Relaxed point defects in CrMoSiAl3 (Pc)

Each is one defect in a periodic cell, named by the atoms that it adds and removes. Nearby atoms may have rearranged, and its site needn't be the most stable one. Unless it was free, the lattice is the bulk crystal's, which may come from another functional.

One Mo vacancy (Al24Cr8Mo7Si8, net moment 1 μB), relaxed in r2SCAN:
47
Lattice="0.8512 0 -12.2608 -6.3565 4.7797 6.1537 12.7131 0 -12.3074" pbc="T T T"
Al 8.067 1.705 -19.066
Al 11.073 0.632 -18.999
Cr 7.088 0.631 -16.872
Mo 9.87 1.779 -16.939
Al 4.99 4.196 -15.866
Al 7.921 3.089 -15.837
Al 5.833 1.802 -14.855
Si 8.888 0.692 -14.837
Mo 3.756 3.061 -13.856
Cr 6.853 4.182 -13.777
Al 10.689 0.651 -12.827
Al 7.716 1.784 -12.816
Al 4.682 0.624 -12.746
Al 1.884 1.733 -12.707
Al 5.513 2.926 -11.837
Si 2.689 4.232 -11.846
Cr 6.662 0.602 -10.799
Mo 9.503 1.791 -10.788
Cr 0.748 0.606 -10.74
Al 1.83 2.922 -9.848
Al 7.458 3.013 -9.837
Al -1.43 4.206 -9.736
Al 4.466 4.261 -9.744
Al 5.305 1.809 -8.907
Si 8.459 0.643 -8.775
Al -0.463 1.849 -8.78
Si 2.408 0.689 -8.689
Cr 0.535 4.177 -7.753
Cr 6.396 4.173 -7.781
Mo -2.628 3.068 -7.695
Mo 3.351 3.094 -7.679
Al 4.333 0.665 -6.716
Al 1.362 1.776 -6.663
Al -0.756 3.014 -5.726
Al 5.221 3.043 -5.684
Si -3.856 3.979 -5.683
Si 2.337 4.176 -5.635
Cr 0.245 0.599 -4.655
Mo 3.144 1.768 -4.631
Al 1.143 3.057 -3.669
Al -1.816 4.154 -3.648
Si 2.102 0.681 -2.572
Al -0.913 1.819 -2.601
Cr 0.068 4.166 -1.622
Mo -2.995 3.088 -1.546
Al -1.092 2.99 0.486
Si -4.01 4.183 0.517

One Cr vacancy (Al24Cr7Mo8Si8, net moment 3.2 μB), relaxed in r2SCAN:
47
Lattice="0.8512 0 -12.2608 -6.3565 4.7797 6.1537 12.7131 0 -12.3074" pbc="T T T"
Al 8.239 1.736 -18.962
Al 11.178 0.61 -18.941
Cr 7.173 0.626 -16.886
Mo 9.954 1.773 -16.882
Al 7.998 3.108 -15.856
Al 5.114 4.187 -15.816
Si 9.001 0.654 -14.799
Al 5.936 1.81 -14.845
Mo 3.824 3.011 -13.79
Cr 6.97 4.158 -13.752
Al 4.84 0.597 -12.785
Al 10.801 0.626 -12.793
Al 7.792 1.736 -12.796
Al 1.835 1.649 -12.677
Al 5.698 2.977 -11.8
Si 2.832 4.117 -11.738
Cr 6.744 0.605 -10.743
Mo 3.65 1.761 -10.726
Mo 9.567 1.752 -10.748
Al 7.605 3.03 -9.751
Al 1.685 3.045 -9.705
Al -1.297 4.154 -9.677
Al 4.607 4.183 -9.734
Al 5.507 1.803 -8.754
Si 8.576 0.619 -8.696
Al -0.408 1.748 -8.743
Si 2.624 0.666 -8.647
Mo 3.447 3.047 -7.654
Cr 0.605 4.136 -7.669
Cr 6.534 4.146 -7.736
Mo -2.491 3.016 -7.647
Al 4.392 0.608 -6.678
Al 1.449 1.758 -6.649
Al 5.304 2.953 -5.736
Al -0.653 2.981 -5.633
Si -3.524 4.148 -5.636
Si 2.483 4.151 -5.569
Cr 0.396 0.617 -4.593
Mo 3.257 1.769 -4.592
Al 1.231 3.029 -3.611
Al -1.773 4.177 -3.575
Al -0.85 1.801 -2.574
Si 2.221 0.65 -2.524
Mo -2.951 3.038 -1.514
Cr 0.185 4.123 -1.514
Al -1.101 3.008 0.466
Si -3.929 4.146 0.566

One Al vacancy (Al23Cr8Mo8Si8, net moment 0.8 μB), relaxed in r2SCAN:
47
Lattice="0.8512 0 -12.2608 -6.3565 4.7797 6.1537 12.7131 0 -12.3074" pbc="T T T"
Al 11.155 0.515 -18.976
Al 8.234 1.688 -18.939
Cr 7.138 0.492 -16.936
Mo 10.04 1.657 -16.902
Al 8.001 2.918 -15.955
Al 4.948 4.089 -15.922
Al 5.854 1.708 -14.988
Si 8.943 0.555 -14.884
Cr 6.937 4.07 -13.867
Mo 3.838 2.944 -13.821
Al 7.735 1.621 -12.851
Al 4.864 0.542 -12.828
Al 10.65 0.457 -12.811
Al 1.865 1.665 -12.775
Al 5.7 2.924 -11.818
Si 2.855 4.059 -11.745
Cr 0.779 0.481 -10.766
Mo 3.67 1.64 -10.761
Mo 9.492 1.654 -10.77
Cr 6.704 0.574 -10.732
Al 1.654 2.922 -9.821
Al -1.396 4.076 -9.779
Al 7.561 2.944 -9.678
Al 4.582 4.048 -9.682
Al -0.39 1.718 -8.756
Si 8.529 0.547 -8.675
Si 2.625 0.562 -8.7
Al 5.445 1.698 -8.68
Cr 0.56 4.115 -7.817
Mo 3.29 2.878 -7.69
Mo -2.439 2.929 -7.644
Cr 6.492 4.079 -7.643
Al 4.284 0.48 -6.666
Al 5.197 2.83 -5.702
Al -0.501 2.869 -5.704
Si 2.26 3.967 -5.662
Si -3.463 4.059 -5.59
Mo 3.054 1.656 -4.657
Cr 0.344 0.529 -4.58
Al -1.734 4.053 -3.572
Al 1.16 2.967 -3.529
Si 2.167 0.553 -2.521
Al -0.901 1.686 -2.516
Mo -3.01 2.923 -1.538
Cr 0.131 4.093 -1.497
Al -1.138 2.848 0.439
Si -4.048 4.03 0.513

One Si vacancy (Al24Cr8Mo8Si7, net moment 0.5 μB), relaxed in r2SCAN:
47
Lattice="0.8512 0 -12.2608 -6.3565 4.7797 6.1537 12.7131 0 -12.3074" pbc="T T T"
Al 8.253 1.776 -18.97
Al 11.215 0.619 -18.903
Cr 7.158 0.621 -16.938
Mo 9.976 1.76 -16.884
Al 8.044 3.121 -15.852
Al 5.095 4.144 -15.862
Al 5.954 1.774 -14.89
Si 8.969 0.649 -14.815
Mo 3.895 3.033 -13.786
Cr 6.948 4.101 -13.745
Al 4.867 0.622 -12.77
Al 10.737 0.605 -12.832
Al 7.778 1.69 -12.752
Al 1.883 1.775 -12.827
Al 5.71 2.972 -11.748
Si 2.854 4.143 -11.742
Cr 0.808 0.637 -10.805
Mo 3.645 1.776 -10.779
Cr 6.733 0.593 -10.669
Mo 9.583 1.733 -10.741
Al 1.682 2.978 -9.691
Al 7.628 3.012 -9.701
Al -1.289 4.141 -9.704
Al 4.585 4.203 -9.722
Al 5.448 1.872 -8.754
Si 8.627 0.627 -8.666
Al -0.416 1.754 -8.72
Cr 6.554 4.191 -7.701
Mo -2.451 3.036 -7.626
Mo 3.407 3.121 -7.64
Cr 0.599 4.121 -7.636
Al 4.18 0.621 -6.873
Al 1.472 1.707 -6.701
Al 5.292 2.951 -5.729
Al -0.628 2.982 -5.564
Si 2.422 4.126 -5.559
Si -3.484 4.173 -5.578
Cr 0.419 0.603 -4.576
Mo 3.236 1.731 -4.614
Al 1.28 3.006 -3.554
Al -1.907 4.254 -3.472
Al -0.871 1.837 -2.625
Si 2.266 0.637 -2.525
Cr 0.154 4.201 -1.554
Mo -2.947 2.926 -1.479
Al -1.083 3.006 0.448
Si -3.93 4.107 0.545
